Relaxed point defects in RuBiS (Pc)

Each is one defect in a periodic cell, named by the atoms that it adds and removes. Nearby atoms may have rearranged, and its site needn't be the most stable one. Unless it was free, the lattice is the bulk crystal's, which may come from another functional.

Ru in place of one S atom (Bi24Ru25S23, charge +4), loosely relaxed in r2SCAN:
72
Lattice="1.3054 0 11.7683 8.858 -6.3378 -5.9493 8.858 6.3378 -5.9493" pbc="T T T"
Ru 15.681 1.35 -10.231
S 14.528 -0.724 -9.679
Ru 14.377 -1.336 -7.262
S 16.554 -0.752 -7.16
S 13.267 0.733 -6.706
Bi 10.82 -3.913 -5.187
Bi 10.789 2.392 -5.207
Bi 7.439 -2.404 -4.896
Bi 13.84 -2.44 -4.88
Ru 16.425 -1.26 -4.888
Bi 7.423 3.908 -4.886
Ru 9.887 -1.332 -4.794
Ru 9.869 5.008 -4.786
Ru 6.823 1.339 -4.279
Ru 13.203 1.356 -4.328
S 9.031 -5.621 -4.09
S 15.432 0.735 -4.087
S 9.041 0.694 -4.029
S 5.694 -0.726 -3.714
S 12.066 -0.734 -3.748
Bi 9.553 -2.358 -2.276
Bi 9.54 3.92 -2.309
Bi 6.15 -3.921 -1.963
Bi 12.511 2.406 -1.977
Ru 8.633 -5.027 -1.895
Ru 14.971 1.352 -1.906
Bi 6.154 2.403 -1.942
Ru 8.627 1.318 -1.849
Ru 11.915 -1.283 -1.363
Ru 5.567 -1.319 -1.33
S 7.779 -0.683 -1.088
S 14.126 -0.672 -1.131
S 4.427 0.728 -0.755
S 10.771 0.675 -0.815
S 17.105 0.731 -0.847
Bi 8.277 -3.876 0.69
Bi 8.295 2.384 0.689
Bi 14.607 2.398 0.65
Bi 11.285 -2.42 0.946
Bi 4.948 -2.423 1.001
Bi 11.326 3.873 0.989
Ru 7.373 -1.299 1.106
Ru 13.705 -1.331 1.053
Ru 10.658 -5.044 1.591
Ru 10.655 1.315 1.577
Ru 4.312 1.326 1.657
S 12.868 0.693 1.831
S 6.514 0.701 1.894
S 3.197 -0.748 2.17
S 9.519 -0.716 2.157
S 9.55 5.541 2.257
Bi 7.022 -2.383 3.647
Bi 13.315 -2.386 3.607
Bi 13.338 3.956 3.624
Bi 6.964 3.926 3.66
Bi 9.986 2.398 3.927
Bi 10.014 -3.913 3.953
Ru 12.436 1.34 4.006
Ru 6.044 1.32 4.059
Bi 3.328 1.88 4.153
Ru 9.398 -1.315 4.543
Ru 3.039 -1.235 4.589
Ru 9.372 5.002 4.571
S 5.291 -0.706 4.83
S 11.599 -0.673 4.791
S 8.235 0.727 5.098
Ru 0.995 0.064 5.656
Bi 5.729 2.408 6.574
Ru 4.848 -1.33 7
S 4.024 0.709 7.812
Ru 3.568 1.33 9.986
S 2.741 -0.692 10.751

Ru in place of one S atom (Bi24Ru25S23, charge -2), loosely relaxed in r2SCAN:
72
Lattice="1.3054 0 11.7683 8.858 -6.3378 -5.9493 8.858 6.3378 -5.9493" pbc="T T T"
Ru 15.648 1.364 -10.232
S 14.55 -0.729 -9.669
Ru 14.417 -1.342 -7.28
S 16.639 -0.698 -7.043
S 13.276 0.744 -6.728
Bi 10.791 -3.94 -5.188
Bi 10.785 2.396 -5.208
Bi 7.446 -2.428 -4.892
Bi 13.792 -2.437 -4.944
Bi 7.451 3.918 -4.905
Ru 9.867 -1.34 -4.791
Ru 16.214 -1.348 -4.835
Ru 9.876 4.989 -4.801
Ru 13.182 1.344 -4.322
Ru 6.837 1.363 -4.279
S 15.389 0.683 -4.078
S 9.03 -5.645 -4.02
S 9.047 0.695 -4.023
S 12.044 -0.744 -3.76
S 5.702 -0.731 -3.718
Bi 9.536 -2.394 -2.254
Bi 9.532 3.97 -2.246
Bi 6.184 2.44 -1.952
Bi 12.531 2.402 -1.996
Ru 8.573 -4.993 -1.861
Bi 12.428 -4.031 -1.924
Bi 6.165 -3.898 -1.94
Ru 14.958 1.334 -1.901
Ru 8.607 1.343 -1.84
Ru 11.917 -1.348 -1.387
Ru 5.56 -1.34 -1.319
S 7.783 -0.7 -1.085
S 14.127 -0.699 -1.138
S 4.445 0.749 -0.772
S 10.779 0.721 -0.813
S 17.112 0.736 -0.838
Bi 14.591 2.395 0.64
Bi 8.285 -3.966 0.701
Bi 8.267 2.394 0.695
Bi 11.278 -2.45 0.931
Bi 11.271 3.927 0.938
Bi 4.935 -2.427 1.013
Ru 7.364 -1.352 1.115
Ru 13.699 -1.347 1.06
Ru 4.342 1.363 1.606
Ru 10.657 1.359 1.578
Ru 10.65 -4.981 1.666
S 12.863 0.688 1.829
S 6.538 0.702 1.876
S 9.536 -0.736 2.149
S 3.187 -0.712 2.195
S 9.534 5.617 2.15
Bi 13.344 -2.391 3.596
Bi 7.007 3.943 3.645
Bi 13.344 3.955 3.602
Bi 7.018 -2.387 3.656
Bi 10.005 2.435 3.908
Bi 9.995 -3.893 3.952
Ru 12.422 1.347 4.011
Ru 6.131 1.354 4.065
Ru 9.396 4.993 4.532
Ru 3.087 -1.326 4.568
Ru 9.398 -1.337 4.556
S 5.285 -0.679 4.828
S 11.611 -0.693 4.78
S 8.268 0.743 5.098
Ru 1.851 0.785 5.208
Bi 5.748 2.396 6.587
Ru 4.844 -1.342 7.021
S 3.995 0.699 7.78
Ru 3.578 1.364 9.995
S 2.756 -0.684 10.736

Ru in place of one S atom (Bi24Ru25S23, charge -4), loosely relaxed in r2SCAN:
72
Lattice="1.3054 0 11.7683 8.858 -6.3378 -5.9493 8.858 6.3378 -5.9493" pbc="T T T"
Ru 15.649 1.381 -10.259
S 14.544 -0.706 -9.688
Ru 14.347 -1.347 -7.216
S 16.535 -0.62 -7.107
S 13.258 0.729 -6.718
Bi 10.822 -3.935 -5.174
Bi 10.792 2.411 -5.221
Bi 7.457 -2.391 -4.874
Bi 13.784 -2.437 -4.854
Bi 7.455 3.944 -4.883
Ru 9.88 -1.329 -4.784
Ru 9.908 5.001 -4.815
Ru 16.185 -1.3 -4.737
Ru 6.83 1.399 -4.28
Ru 13.185 1.372 -4.345
S 15.384 0.73 -4.079
S 9.043 -5.626 -4.021
S 9.042 0.714 -4.02
S 5.71 -0.685 -3.722
S 12.038 -0.722 -3.727
Bi 9.59 3.955 -2.256
Bi 9.62 -2.439 -2.241
Bi 6.133 -3.882 -1.975
Bi 12.526 2.434 -2.014
Ru 8.469 -4.954 -1.884
Ru 14.967 1.372 -1.91
Bi 6.175 2.452 -1.932
Ru 8.615 1.36 -1.829
Ru 5.571 -1.318 -1.337
Ru 11.91 -1.253 -1.344
S 7.798 -0.701 -1.1
S 14.127 -0.663 -1.125
S 17.118 0.758 -0.851
S 10.769 0.69 -0.812
S 4.45 0.753 -0.76
Ru 9.688 5.788 -0.119
Bi 8.318 -3.936 0.639
Bi 14.609 2.41 0.629
Bi 8.277 2.432 0.707
Bi 11.348 3.877 0.84
Bi 11.298 -2.497 0.894
Bi 4.968 -2.437 0.969
Ru 7.372 -1.334 1.099
Ru 13.693 -1.34 1.057
Ru 10.656 1.357 1.563
Ru 10.57 -4.945 1.73
Ru 4.31 1.341 1.664
S 12.871 0.697 1.825
S 6.532 0.718 1.877
S 3.224 -0.752 2.129
S 9.552 -0.737 2.139
S 9.46 5.72 2.176
Bi 7.081 -2.409 3.619
Bi 13.342 -2.389 3.586
Bi 13.339 3.981 3.591
Bi 6.963 3.927 3.675
Bi 10.015 2.466 3.884
Bi 10.025 -3.86 3.981
Ru 12.428 1.361 4.008
Ru 6.102 1.338 4.057
Bi 3.257 1.579 4.216
Ru 3.291 -1.323 4.464
Ru 9.377 4.997 4.532
Ru 9.415 -1.318 4.565
S 5.43 -0.735 4.818
S 11.62 -0.679 4.79
S 8.273 0.773 5.096
Bi 5.716 2.399 6.552
Ru 4.881 -1.336 7.02
S 3.947 0.7 7.761
Ru 3.572 1.377 9.997
S 2.744 -0.673 10.73

Ru in place of one S atom (Bi24Ru25S23, charge +1, atomic moments summing to 1 μB), loosely relaxed in r2SCAN:
72
Lattice="1.3054 0 11.7683 8.858 -6.3378 -5.9493 8.858 6.3378 -5.9493" pbc="T T T"
Ru 15.666 1.354 -10.225
S 14.547 -0.733 -9.672
Ru 14.406 -1.345 -7.282
S 16.606 -0.732 -7.049
S 13.278 0.733 -6.726
Bi 10.79 -3.941 -5.195
Bi 10.785 2.391 -5.209
Bi 7.45 -2.43 -4.891
Bi 13.786 -2.425 -4.938
Bi 7.443 3.907 -4.899
Ru 9.876 -1.339 -4.795
Ru 16.216 -1.338 -4.843
Ru 9.87 4.988 -4.806
Ru 6.832 1.348 -4.274
Ru 13.184 1.349 -4.328
S 15.384 0.686 -4.074
S 9.032 -5.655 -4.04
S 9.045 0.691 -4.028
S 12.045 -0.726 -3.761
S 5.705 -0.738 -3.718
Bi 9.543 -2.363 -2.254
Bi 9.534 3.978 -2.263
Bi 12.459 -3.998 -1.95
Bi 12.512 2.399 -1.992
Ru 8.647 -5.038 -1.863
Bi 6.174 -3.909 -1.944
Ru 14.952 1.341 -1.9
Bi 6.178 2.423 -1.949
Ru 8.623 1.324 -1.845
Ru 11.92 -1.327 -1.372
Ru 5.574 -1.341 -1.325
S 7.778 -0.694 -1.074
S 14.133 -0.688 -1.125
S 4.437 0.74 -0.778
S 10.785 0.717 -0.811
S 17.114 0.742 -0.847
Bi 14.595 2.395 0.648
Bi 8.273 -3.96 0.711
Bi 8.271 2.393 0.694
Bi 4.938 -2.421 1.007
Bi 11.276 -2.422 0.957
Bi 11.295 3.925 0.958
Ru 7.371 -1.332 1.108
Ru 13.697 -1.341 1.063
Ru 10.65 -4.995 1.632
Ru 4.339 1.36 1.613
Ru 10.66 1.352 1.576
S 12.866 0.688 1.833
S 6.535 0.702 1.878
S 3.183 -0.711 2.167
S 9.528 -0.726 2.155
S 9.523 5.585 2.166
Bi 13.331 -2.395 3.603
Bi 13.346 3.95 3.607
Bi 7.019 -2.391 3.652
Bi 7 3.947 3.654
Bi 10.008 2.433 3.914
Bi 10.006 -3.886 3.955
Ru 12.432 1.341 4.012
Ru 6.114 1.348 4.055
Ru 9.385 4.999 4.544
Ru 9.391 -1.329 4.553
Ru 3.068 -1.211 4.565
S 5.311 -0.679 4.838
S 11.607 -0.689 4.778
S 8.266 0.754 5.1
Ru 1.794 0.71 5.216
Bi 5.747 2.396 6.598
Ru 4.849 -1.328 7.017
S 4.002 0.701 7.785
Ru 3.564 1.347 9.984
S 2.747 -0.693 10.732

Ru in place of one S atom (Bi24Ru25S23, charge +3, atomic moments summing to 1 μB), loosely relaxed in r2SCAN:
72
Lattice="1.3054 0 11.7683 8.858 -6.3378 -5.9493 8.858 6.3378 -5.9493" pbc="T T T"
Ru 15.667 1.35 -10.233
S 14.525 -0.733 -9.681
Ru 14.373 -1.348 -7.26
S 16.557 -0.753 -7.166
S 13.273 0.728 -6.71
Bi 10.821 -3.917 -5.178
Bi 10.79 2.391 -5.205
Bi 7.441 -2.405 -4.886
Bi 13.839 -2.434 -4.882
Ru 16.413 -1.262 -4.888
Bi 7.423 3.907 -4.888
Ru 9.886 -1.333 -4.79
Ru 9.867 5.012 -4.789
Ru 6.827 1.344 -4.271
Ru 13.207 1.36 -4.332
S 9.024 -5.619 -4.082
S 15.434 0.736 -4.09
S 9.043 0.693 -4.022
S 5.689 -0.725 -3.715
S 12.069 -0.729 -3.746
Bi 9.566 -2.374 -2.261
Bi 9.538 3.918 -2.312
Bi 6.132 -3.906 -1.968
Bi 12.51 2.396 -1.98
Ru 8.58 -5.013 -1.893
Ru 14.97 1.356 -1.906
Bi 6.155 2.408 -1.937
Ru 8.625 1.324 -1.841
Ru 11.918 -1.282 -1.363
Ru 5.56 -1.325 -1.331
S 7.776 -0.687 -1.094
S 14.13 -0.671 -1.133
S 17.112 0.735 -0.852
S 4.436 0.734 -0.754
S 10.768 0.67 -0.81
Bi 14.6 2.401 0.646
Bi 8.282 -3.879 0.687
Bi 8.297 2.391 0.69
Bi 11.281 -2.442 0.932
Bi 4.947 -2.421 0.999
Bi 11.329 3.871 0.983
Ru 7.373 -1.303 1.102
Ru 13.701 -1.337 1.053
Ru 10.635 -5.032 1.635
Ru 10.655 1.316 1.58
Ru 4.326 1.342 1.661
S 12.868 0.69 1.836
S 6.527 0.704 1.885
S 3.198 -0.735 2.166
S 9.529 -0.729 2.155
S 9.55 5.543 2.248
Bi 7.027 -2.384 3.64
Bi 13.314 -2.39 3.599
Bi 13.334 3.957 3.616
Bi 6.964 3.928 3.654
Bi 9.993 2.407 3.926
Bi 10.018 -3.895 3.974
Ru 12.435 1.34 4.013
Ru 6.057 1.323 4.054
Bi 3.343 1.86 4.153
Ru 9.391 -1.324 4.554
Ru 3.058 -1.246 4.578
Ru 9.37 4.989 4.566
S 5.303 -0.704 4.826
S 11.599 -0.681 4.788
S 8.248 0.741 5.1
Ru 1.01 0.059 5.64
Bi 5.729 2.402 6.572
Ru 4.843 -1.324 6.999
S 4.009 0.716 7.814
Ru 3.569 1.339 9.997
S 2.74 -0.694 10.743

Ru in place of one S atom (Bi24Ru25S23, charge -1, atomic moments summing to 1 μB), loosely relaxed in r2SCAN:
72
Lattice="1.3054 0 11.7683 8.858 -6.3378 -5.9493 8.858 6.3378 -5.9493" pbc="T T T"
Ru 15.652 1.362 -10.231
S 14.549 -0.731 -9.666
Ru 14.414 -1.344 -7.276
S 16.633 -0.714 -7.047
S 13.278 0.741 -6.728
Bi 10.793 -3.936 -5.187
Bi 10.785 2.395 -5.21
Bi 7.448 -2.425 -4.888
Bi 13.794 -2.435 -4.937
Bi 7.444 3.917 -4.908
Ru 9.872 -1.337 -4.79
Ru 16.215 -1.348 -4.836
Ru 9.87 4.99 -4.805
Ru 13.183 1.348 -4.324
Ru 6.837 1.362 -4.276
S 15.389 0.683 -4.08
S 9.027 -5.645 -4.033
S 9.048 0.697 -4.023
S 12.048 -0.741 -3.758
S 5.701 -0.73 -3.718
Bi 9.54 -2.388 -2.254
Bi 9.53 3.968 -2.261
Bi 6.184 2.436 -1.95
Bi 12.526 2.397 -1.994
Ru 8.586 -5.002 -1.872
Bi 12.427 -4.05 -1.923
Bi 6.164 -3.9 -1.945
Ru 14.957 1.337 -1.902
Ru 8.613 1.337 -1.838
Ru 11.916 -1.35 -1.375
Ru 5.567 -1.343 -1.32
S 7.785 -0.698 -1.083
S 14.13 -0.698 -1.136
S 4.446 0.747 -0.774
S 10.784 0.715 -0.813
S 17.11 0.737 -0.839
Bi 14.59 2.398 0.641
Bi 8.289 -3.964 0.701
Bi 8.268 2.393 0.695
Bi 11.28 3.933 0.945
Bi 4.941 -2.43 1.009
Bi 11.279 -2.437 0.954
Ru 7.367 -1.347 1.111
Ru 13.699 -1.343 1.062
Ru 4.342 1.362 1.61
Ru 10.659 1.36 1.574
Ru 10.645 -4.967 1.682
S 12.865 0.69 1.829
S 6.539 0.702 1.876
S 3.191 -0.714 2.166
S 9.534 -0.729 2.154
S 9.532 5.619 2.156
Bi 13.342 -2.391 3.601
Bi 7.005 3.944 3.646
Bi 13.344 3.956 3.602
Bi 7.02 -2.389 3.65
Bi 10.005 2.437 3.906
Bi 10 -3.889 3.965
Ru 12.425 1.347 4.01
Ru 6.123 1.355 4.063
Ru 9.393 4.994 4.533
Ru 3.081 -1.275 4.554
Ru 9.394 -1.332 4.558
S 5.304 -0.681 4.831
S 11.611 -0.69 4.781
S 8.268 0.752 5.1
Ru 1.807 0.695 5.197
Bi 5.746 2.398 6.59
Ru 4.843 -1.331 7.018
S 3.991 0.709 7.783
Ru 3.577 1.361 9.996
S 2.753 -0.685 10.733

Ru in place of one S atom (Bi24Ru25S23, charge -3, atomic moments summing to 1 μB), loosely relaxed in r2SCAN:
72
Lattice="1.3054 0 11.7683 8.858 -6.3378 -5.9493 8.858 6.3378 -5.9493" pbc="T T T"
Ru 15.652 1.382 -10.262
S 14.545 -0.705 -9.684
Ru 14.35 -1.361 -7.246
S 16.555 -0.642 -7.119
S 13.263 0.721 -6.717
Bi 10.82 -3.937 -5.174
Bi 10.788 2.402 -5.215
Bi 7.463 -2.398 -4.869
Bi 13.79 -2.432 -4.871
Bi 7.445 3.94 -4.886
Ru 9.89 -1.333 -4.779
Ru 16.219 -1.302 -4.758
Ru 9.892 4.996 -4.804
Ru 6.831 1.394 -4.281
Ru 13.187 1.371 -4.338
S 15.39 0.723 -4.083
S 9.046 -5.627 -4.021
S 9.044 0.706 -4.016
S 5.712 -0.694 -3.725
S 12.049 -0.724 -3.734
Bi 9.575 3.952 -2.276
Bi 9.615 -2.441 -2.241
Bi 6.131 -3.891 -1.979
Bi 12.528 2.418 -2.001
Ru 8.479 -4.968 -1.875
Ru 14.971 1.357 -1.907
Bi 6.166 2.441 -1.943
Ru 8.611 1.36 -1.83
Ru 5.575 -1.325 -1.344
Ru 11.913 -1.256 -1.343
S 7.8 -0.699 -1.101
S 14.121 -0.672 -1.127
S 4.45 0.747 -0.77
S 10.758 0.693 -0.803
S 17.119 0.744 -0.845
Ru 9.732 5.9 -0.119
Bi 8.308 -3.922 0.644
Bi 14.608 2.411 0.632
Bi 8.263 2.425 0.704
Bi 11.295 -2.489 0.896
Bi 11.343 3.886 0.861
Bi 4.964 -2.433 0.973
Ru 7.372 -1.334 1.097
Ru 13.689 -1.336 1.064
Ru 10.647 1.367 1.573
Ru 10.569 -4.954 1.723
Ru 4.323 1.347 1.653
S 12.864 0.706 1.825
S 6.538 0.713 1.873
S 3.22 -0.742 2.127
S 9.55 -0.74 2.142
S 9.462 5.698 2.209
Bi 7.067 -2.408 3.621
Bi 13.329 -2.381 3.59
Bi 13.34 3.983 3.595
Bi 6.968 3.932 3.677
Bi 10.018 2.452 3.905
Bi 10.02 -3.869 3.986
Ru 12.431 1.363 4.012
Ru 6.105 1.329 4.052
Bi 3.312 1.643 4.18
Ru 3.238 -1.312 4.464
Ru 9.409 -1.325 4.567
Ru 9.388 4.986 4.553
S 5.392 -0.737 4.804
S 11.611 -0.673 4.789
S 8.273 0.758 5.097
Bi 5.718 2.404 6.552
Ru 4.866 -1.33 7.016
S 3.955 0.712 7.762
Ru 3.575 1.379 9.999
S 2.749 -0.667 10.737

S in place of one Bi atom (Bi23Ru24S25, charge -1), relaxed in r2SCAN:
72
Lattice="1.3054 0 11.7683 8.858 -6.3378 -5.9493 8.858 6.3378 -5.9493" pbc="T T T"
Ru 15.687 1.361 -10.213
S 14.557 -0.733 -9.635
Ru 14.442 -1.471 -7.13
S 16.641 -0.721 -7.034
S 13.257 0.685 -6.654
Bi 10.86 -3.843 -5.205
Bi 10.766 2.405 -5.195
S 14 -2.46 -5.048
Bi 7.437 -2.422 -4.893
Ru 16.106 -1.445 -4.87
Bi 7.432 3.923 -4.888
Ru 9.838 -1.299 -4.775
Ru 9.851 5.031 -4.806
Ru 13.114 1.305 -4.285
Ru 6.806 1.362 -4.282
S 15.325 0.637 -4.065
S 9.067 -5.591 -4.041
S 9.015 0.716 -4.028
S 11.974 -0.75 -3.729
S 5.684 -0.73 -3.722
Bi 9.535 3.953 -2.272
Bi 9.505 -2.383 -2.244
Bi 12.56 -3.816 -2.079
Bi 12.513 2.44 -1.981
Bi 6.15 -3.943 -1.917
Ru 14.934 1.337 -1.874
Bi 6.178 2.4 -1.932
Ru 8.588 -5 -1.837
Ru 8.607 1.346 -1.842
Ru 5.561 -1.358 -1.312
Ru 11.863 -1.31 -1.332
S 7.771 -0.698 -1.078
S 14.096 -0.689 -1.115
S 4.438 0.748 -0.791
S 10.765 0.744 -0.786
S 17.101 0.742 -0.844
Bi 8.226 -3.978 0.712
Bi 8.267 2.371 0.698
Bi 14.595 2.396 0.666
Bi 4.891 -2.396 1.031
Bi 11.259 -2.43 0.964
Bi 11.253 3.922 0.954
Ru 7.34 -1.358 1.112
Ru 13.689 -1.345 1.097
Ru 4.442 1.493 1.518
Ru 10.635 -4.975 1.573
Ru 10.654 1.361 1.597
S 6.568 0.695 1.869
S 12.865 0.694 1.858
S 9.524 -0.737 2.149
S 9.488 5.603 2.132
S 3.206 -0.628 2.161
Bi 13.351 -2.382 3.627
Bi 6.978 3.966 3.64
Bi 13.333 3.952 3.608
Bi 6.991 -2.392 3.655
Bi 10.001 -3.907 3.928
Bi 9.995 2.44 3.923
Ru 12.419 1.347 4.036
Ru 6.091 1.375 4.041
Ru 9.371 -1.352 4.538
Ru 9.369 4.994 4.549
Ru 3.045 -1.327 4.593
S 5.258 -0.668 4.815
S 11.599 -0.69 4.801
S 8.244 0.744 5.092
S 1.939 0.774 5.107
Bi 5.724 2.402 6.595
Ru 4.818 -1.329 7.017
S 3.99 0.704 7.785
Ru 3.565 1.363 9.969
S 2.739 -0.675 10.73

S in place of one Ru atom (Bi24Ru23S25, charge +2), loosely relaxed in r2SCAN:
72
Lattice="1.3054 0 11.7683 8.858 -6.3378 -5.9493 8.858 6.3378 -5.9493" pbc="T T T"
Ru 15.682 1.341 -10.229
S 14.542 -0.729 -9.654
Ru 14.425 -1.328 -7.261
S 16.641 -0.694 -7.019
S 13.287 0.741 -6.712
Bi 10.779 -4.273 -5.189
Bi 10.778 2.366 -5.195
Bi 13.788 -2.405 -4.918
Bi 7.428 3.924 -4.913
Ru 16.229 -1.323 -4.837
Ru 9.865 4.999 -4.799
S 9.921 -1.884 -4.507
Ru 6.837 1.356 -4.288
Ru 13.215 1.359 -4.302
S 15.404 0.694 -4.058
S 8.978 -5.725 -3.974
S 9.021 0.805 -3.985
S 5.705 -0.741 -3.728
S 12.262 -0.665 -3.632
Bi 9.524 3.967 -2.249
Bi 6.179 -3.906 -1.959
Bi 12.554 -3.895 -1.959
Bi 9.567 -2.419 -1.993
Bi 12.532 2.442 -1.994
Bi 6.172 2.456 -1.952
Ru 14.962 1.354 -1.887
Ru 8.61 -5.001 -1.823
Ru 8.602 1.37 -1.839
Ru 5.57 -1.327 -1.356
Ru 11.964 -1.314 -1.328
S 14.162 -0.667 -1.087
S 7.749 -0.635 -1.102
S 17.122 0.743 -0.862
S 4.442 0.749 -0.787
S 10.791 0.764 -0.808
Bi 14.6 2.402 0.644
Bi 8.26 -3.954 0.733
Bi 8.258 2.423 0.707
Bi 4.921 -2.417 0.961
Bi 11.291 -2.413 1.008
Bi 11.262 3.932 0.956
Ru 7.347 -1.314 1.055
Ru 13.709 -1.324 1.083
Ru 10.663 -4.989 1.585
Ru 4.332 1.362 1.641
Ru 10.658 1.366 1.562
S 12.869 0.714 1.809
S 6.535 0.704 1.88
S 9.491 -0.699 2.068
S 9.529 5.617 2.143
S 3.204 -0.747 2.186
Bi 6.946 -2.373 3.581
Bi 13.348 3.942 3.589
Bi 13.321 -2.367 3.65
Bi 7.009 3.967 3.654
Bi 9.976 -3.887 3.883
Bi 10.002 2.445 3.908
Ru 12.403 1.333 3.985
Ru 6.106 1.349 4.063
Ru 9.285 -1.308 4.397
Ru 9.398 5.002 4.533
Ru 3.06 -1.336 4.581
S 11.492 -0.661 4.586
S 5.265 -0.675 4.823
S 1.925 0.737 5.145
S 8.247 0.755 5.067
Bi 5.741 2.41 6.614
Bi 8.686 -2.439 6.729
Ru 4.843 -1.332 7.011
S 4.009 0.688 7.775
Ru 3.558 1.343 9.951
S 2.755 -0.716 10.709

S in place of one Ru atom (Bi24Ru23S25, charge +4), loosely relaxed in r2SCAN:
72
Lattice="1.3054 0 11.7683 8.858 -6.3378 -5.9493 8.858 6.3378 -5.9493" pbc="T T T"
Ru 15.657 1.286 -10.195
S 14.502 -0.739 -9.652
Ru 14.427 -1.34 -7.272
S 16.639 -0.712 -7.001
S 13.298 0.728 -6.69
S 9.846 -1.424 -5.495
Bi 10.752 -4.192 -5.186
Bi 10.825 2.407 -5.203
Bi 13.777 -2.387 -4.913
Bi 7.424 3.931 -4.89
Bi 7.308 -2.44 -4.792
Ru 16.233 -1.327 -4.826
Ru 9.879 5.035 -4.793
Ru 6.841 1.335 -4.273
Ru 13.223 1.361 -4.297
S 15.401 0.687 -4.04
S 8.951 -5.721 -3.949
S 9.019 0.916 -3.937
S 5.635 -0.702 -3.674
S 12.203 -0.672 -3.709
Bi 9.463 -2.425 -2.217
Bi 9.528 3.964 -2.232
Bi 12.534 -3.9 -1.97
Bi 12.535 2.428 -1.98
Bi 6.172 -3.937 -1.897
Ru 14.969 1.333 -1.877
Bi 6.204 2.427 -1.907
Ru 8.608 -5.025 -1.815
Ru 8.641 1.34 -1.792
Ru 11.901 -1.33 -1.404
Ru 5.575 -1.315 -1.308
S 14.114 -0.686 -1.113
S 7.769 -0.679 -1.033
S 4.441 0.745 -0.753
S 10.79 0.748 -0.799
S 17.1 0.71 -0.827
Bi 8.268 -3.946 0.729
Bi 14.587 2.389 0.652
Bi 8.252 2.418 0.752
Bi 4.94 -2.41 1.013
Bi 11.256 -2.433 0.95
Bi 11.259 3.925 0.963
Ru 7.366 -1.324 1.14
Ru 13.681 -1.34 1.06
Ru 10.663 -5.002 1.586
Ru 4.335 1.371 1.648
Ru 10.653 1.351 1.584
S 12.861 0.702 1.811
S 6.523 0.691 1.907
S 9.506 -0.731 2.144
S 3.198 -0.724 2.205
S 9.526 5.609 2.158
Bi 13.422 -2.478 3.554
Bi 13.362 3.967 3.604
Bi 7.002 -2.384 3.677
Bi 6.997 3.963 3.662
Bi 9.967 -3.947 3.906
Bi 10.004 2.445 3.924
Ru 12.45 1.383 3.99
Ru 6.113 1.33 4.076
S 11.663 -0.651 4.405
Ru 9.437 -1.377 4.572
Ru 3.071 -1.341 4.585
Ru 9.388 4.998 4.551
S 5.279 -0.685 4.845
S 1.921 0.73 5.146
S 8.273 0.743 5.119
Bi 5.738 2.397 6.595
Ru 4.839 -1.333 7.029
S 3.999 0.677 7.786
Ru 3.568 1.338 9.965
S 2.744 -0.707 10.72

S in place of one Ru atom (Bi24Ru23S25, charge -2), loosely relaxed in r2SCAN:
72
Lattice="1.3054 0 11.7683 8.858 -6.3378 -5.9493 8.858 6.3378 -5.9493" pbc="T T T"
Ru 15.697 1.375 -10.217
S 14.599 -0.706 -9.653
Ru 14.431 -1.344 -7.263
S 16.624 -0.702 -7.009
S 13.303 0.758 -6.746
Bi 10.783 -3.925 -5.205
Bi 10.785 2.432 -5.205
Bi 13.83 -2.479 -4.969
Bi 7.466 -2.408 -4.876
Bi 7.446 3.931 -4.884
Ru 9.889 -1.297 -4.818
Ru 16.206 -1.333 -4.807
Ru 9.878 5.007 -4.777
Ru 6.83 1.368 -4.269
Ru 13.182 1.381 -4.344
S 12.08 -0.635 -4.069
S 15.404 0.731 -4.069
S 9.044 -5.634 -4.02
S 9.052 0.735 -4.004
S 5.7 -0.716 -3.712
Bi 9.534 -2.426 -2.261
Bi 9.505 3.949 -2.249
S 12.196 -1.541 -2.087
Bi 6.155 2.45 -1.96
Bi 12.406 -4.176 -1.871
Bi 6.191 -3.876 -1.941
Ru 14.981 1.367 -1.875
Bi 12.484 2.346 -1.939
Ru 8.567 -5.012 -1.843
Ru 8.574 1.389 -1.814
Ru 5.554 -1.326 -1.307
S 7.785 -0.69 -1.076
S 14.244 -0.642 -1.019
S 4.423 0.741 -0.766
S 17.157 0.778 -0.85
S 10.609 0.834 -0.709
Bi 8.313 -3.91 0.708
Bi 11.298 -2.375 0.684
Bi 8.241 2.413 0.732
Bi 14.607 2.405 0.675
Bi 4.942 -2.398 1.032
Bi 11.264 3.917 1.008
Ru 7.353 -1.32 1.115
Ru 13.773 -1.332 1.179
Ru 10.676 -4.99 1.592
Ru 10.629 1.395 1.616
Ru 4.311 1.357 1.653
S 12.853 0.695 1.847
S 6.52 0.699 1.893
S 9.525 -0.753 2.158
S 3.178 -0.738 2.216
S 9.508 5.614 2.189
Bi 13.325 -2.378 3.593
Bi 13.344 3.97 3.619
Bi 7.014 -2.381 3.657
Bi 6.988 3.965 3.686
Bi 10.043 -3.838 3.867
Bi 9.99 2.448 3.943
Ru 12.419 1.379 4.026
Ru 6.095 1.334 4.067
Ru 9.383 -1.311 4.547
Ru 3.05 -1.42 4.607
Ru 9.401 4.996 4.558
S 5.26 -0.711 4.834
S 11.592 -0.662 4.768
S 8.252 0.743 5.125
S 1.76 0.553 5.245
Bi 5.745 2.425 6.612
Ru 4.831 -1.337 7.025
S 4.014 0.713 7.787
Ru 3.578 1.36 9.979
S 2.751 -0.678 10.741
